Relaxed surfaces of KSbF6 (P42/mcm)

Miller indices refer to the conventional cell with roughly a = 5.2 Å, c = 9.7 Å. A slab's termination, or an adsorbate's site, needn't be the most stable one. Unless it was free, the lattice is the bulk crystal's, which may come from another functional.

A (102) slab (36 F, 6 K and 6 Sb atoms), relaxed in r2SCAN:
48
Lattice="5.23 0 0 0 14.2827 0 0 0 25.9236" pbc="T T F"
F 1.625 1.271 7.768
F 3.605 8.413 7.768
F 3.797 2.542 8.771
F 1.433 9.684 8.771
F 1.709 6.947 8.944
F 3.521 14.089 8.944
Sb 2.494 1.334 9.426
Sb 2.736 8.476 9.426
K 0 4.964 9.505
K 0 12.105 9.505
F 1.419 2.81 9.959
F 3.811 9.951 9.959
F 1.177 0.173 10.18
F 4.053 7.314 10.18
F 3.361 1.338 11.112
F 1.869 8.48 11.112
F 3.541 4.298 11.363
F 1.689 11.44 11.363
F 1.224 5.532 11.96
F 4.006 12.673 11.96
F 1.704 3.057 12.878
F 3.526 10.198 12.878
K 5.184 1.136 12.962
Sb 2.615 4.707 12.962
F 3.526 6.357 13.046
K 0.046 8.278 12.962
Sb 2.615 11.848 12.962
F 1.704 13.499 13.046
F 4.006 3.882 13.964
F 1.224 11.023 13.964
F 1.689 5.116 14.561
F 3.541 12.257 14.561
F 3.361 0.934 14.812
F 1.869 8.076 14.812
F 1.177 2.1 15.744
F 4.053 9.241 15.744
F 3.811 6.604 15.965
F 1.419 13.745 15.965
K 0 4.45 16.419
K 0 11.592 16.419
Sb 2.494 0.938 16.498
Sb 2.736 8.08 16.498
F 3.521 2.467 16.979
F 1.709 9.608 16.979
F 1.433 6.872 17.152
F 3.797 14.013 17.152
F 1.625 1.001 18.156
F 3.605 8.143 18.156

A (110) slab (36 F, 6 K and 6 Sb atoms), relaxed in r2SCAN:
48
Lattice="7.3964 0 0 0 9.7253 0 0 0 26.7588" pbc="T T F"
F 0 0 7.863
F 0 3.522 8.308
F 0 6.203 8.308
Sb 0 4.863 9.619
F 1.924 4.863 9.634
F 5.472 4.863 9.634
Sb 0 0 9.733
K 3.698 2.542 9.703
K 3.698 7.183 9.703
F 1.368 1.32 9.763
F 6.028 1.32 9.763
F 1.368 8.405 9.763
F 6.028 8.405 9.763
F 0 3.557 10.994
F 0 6.168 10.994
F 3.698 0 11.478
F 0 0 11.637
F 3.698 3.535 12.035
F 3.698 6.191 12.035
Sb 3.698 0 13.379
F 2.356 1.333 13.379
F 5.04 1.333 13.379
K 0 2.439 13.379
F 1.801 4.863 13.379
Sb 3.698 4.863 13.379
F 5.596 4.863 13.379
K 0 7.286 13.379
F 2.356 8.393 13.379
F 5.04 8.393 13.379
F 3.698 3.535 14.724
F 3.698 6.191 14.724
F 0 0 15.121
F 3.698 0 15.281
F 0 3.557 15.765
F 0 6.168 15.765
Sb 0 0 17.026
F 1.368 1.32 16.995
F 6.028 1.32 16.995
F 1.368 8.405 16.995
F 6.028 8.405 16.995
K 3.698 2.542 17.056
Sb 0 4.863 17.14
F 1.924 4.863 17.125
F 5.472 4.863 17.125
K 3.698 7.183 17.056
F 0 3.522 18.451
F 0 6.203 18.451
F 0 0 18.896

A (101) slab (72 F, 12 K and 12 Sb atoms), relaxed in r2SCAN with the first 42 atoms held:
96
Lattice="10.4601 0 0 0 11.0424 0 0 0 29.4436" pbc="T T F"
F 3.566 6.608 12.103
F 8.796 6.608 12.103
F 1.271 7.963 12.386
F 6.501 7.963 12.386
K 0 10.707 12.419
K 5.23 10.707 12.419
F 1.271 2.407 12.451
F 6.501 2.407 12.451
F 3.566 3.763 12.734
F 8.796 3.763 12.734
F 3.566 8.947 13.361
F 8.796 8.947 13.361
Sb 2.615 7.327 13.57
Sb 7.845 7.327 13.57
F 1.664 5.706 13.779
F 6.894 5.706 13.779
F 1.664 10.89 14.406
F 6.894 10.89 14.406
F 3.959 1.204 14.689
F 9.189 1.204 14.689
K 0 3.947 14.722
K 5.23 3.947 14.722
F 3.959 6.69 14.754
F 9.189 6.69 14.754
F 1.664 8.046 15.037
F 6.894 8.046 15.037
F 1.664 2.187 15.664
F 6.894 2.187 15.664
Sb 2.615 0.567 15.873
Sb 7.845 0.567 15.873
F 3.566 9.989 16.082
F 8.796 9.989 16.082
F 3.566 4.13 16.709
F 8.796 4.13 16.709
F 1.271 5.486 16.992
F 6.501 5.486 16.992
K 0 8.23 17.025
K 5.23 8.23 17.025
F 1.271 10.973 17.057
F 6.501 10.973 17.057
F 3.566 1.286 17.34
F 8.796 1.286 17.34
F 3.872 8.311 7.794
F 8.738 8.572 7.786
F 6.552 10.271 7.778
F 1.145 8.601 7.872
F 2.81 10.794 7.945
F 8.918 0.105 8.684
K 4.894 1.114 8.78
Sb 2.608 9.172 8.896
Sb 7.843 9.657 9.029
F 6.756 8.147 9.429
F 1.708 2.349 9.776
F 6.834 2.476 9.764
F 2.492 7.515 9.842
K 5.03 6.378 10.036
F 4.059 9.723 10.026
F 3.92 3.794 10.083
F 9.059 3.966 10.108
K 10.395 6.636 10.076
F 1.444 9.974 10.156
F 6.846 10.636 10.343
F 9.049 9.087 10.398
F 1.6 4.707 11.069
F 6.749 4.709 11.158
F 3.61 1.487 11.348
F 8.795 1.528 11.345
Sb 2.579 3.1 11.257
Sb 7.806 3.134 11.255
F 3.565 6.366 18.098
F 8.84 6.406 18.096
Sb 2.576 4.76 18.189
Sb 7.809 4.794 18.187
F 1.519 3.184 18.286
F 6.83 3.187 18.374
F 3.819 9.849 19.046
F 1.616 8.3 19.1
F 3.829 3.928 19.336
F 6.674 8.962 19.288
K 5.165 1.258 19.367
K 10.26 1.516 19.408
F 9.15 4.1 19.36
F 9.289 9.213 19.418
F 7.722 0.379 19.602
F 1.604 5.418 19.68
F 6.938 5.544 19.667
F 1.526 10.789 20.015
Sb 2.613 9.279 20.415
Sb 7.838 9.764 20.547
K 10.124 6.78 20.663
F 3.688 7.789 20.76
F 8.04 8.142 21.499
F 6.375 10.335 21.571
F 9.102 10.625 21.649
F 1.322 8.665 21.666
F 3.508 10.364 21.657

A (001) slab (48 F, 8 K and 8 Sb atoms), relaxed in r2SCAN:
64
Lattice="7.3964 0 0 0 7.3964 0 0 0 35.0106" pbc="T T F"
K 0 0 8.266
F 3.698 1.31 8.774
F 3.698 6.087 8.774
F 0 2.403 8.89
F 0 4.993 8.89
Sb 3.698 0 10.127
F 1.784 0 10.164
F 5.612 0 10.164
Sb 0 3.698 10.283
F 1.883 3.698 10.333
F 5.513 3.698 10.333
F 3.698 1.335 11.462
F 3.698 6.061 11.462
F 0 2.307 11.567
F 0 5.089 11.567
K 3.698 3.698 12.539
K 0 0 12.755
F 1.348 3.698 13.731
F 6.048 3.698 13.731
F 2.364 0 13.753
F 5.033 0 13.753
Sb 3.698 0 15.091
F 0 1.796 15.058
F 3.698 1.9 15.097
Sb 0 3.698 15.057
F 3.698 5.496 15.097
F 0 5.601 15.058
F 2.346 0 16.413
F 5.051 0 16.413
F 1.341 3.698 16.39
F 6.056 3.698 16.39
K 0 0 17.542
K 3.698 3.698 17.469
F 3.698 1.352 18.597
F 0 2.357 18.621
F 0 5.039 18.621
F 3.698 6.044 18.597
F 1.798 0 19.914
Sb 3.698 0 19.919
F 5.598 0 19.914
Sb 0 3.698 19.953
F 1.903 3.698 19.952
F 5.494 3.698 19.952
F 3.698 1.335 21.258
F 0 2.35 21.279
F 0 5.047 21.279
F 3.698 6.062 21.258
K 3.698 3.698 22.256
K 0 0 22.471
F 1.391 3.698 23.444
F 6.005 3.698 23.444
F 2.363 0 23.548
F 5.033 0 23.548
F 0 1.815 24.678
Sb 0 3.698 24.728
F 0 5.582 24.678
F 3.698 1.914 24.846
F 3.698 5.482 24.846
Sb 3.698 0 24.884
F 1.295 3.698 26.121
F 6.102 3.698 26.121
F 2.389 0 26.237
F 5.008 0 26.237
K 3.698 3.698 26.745
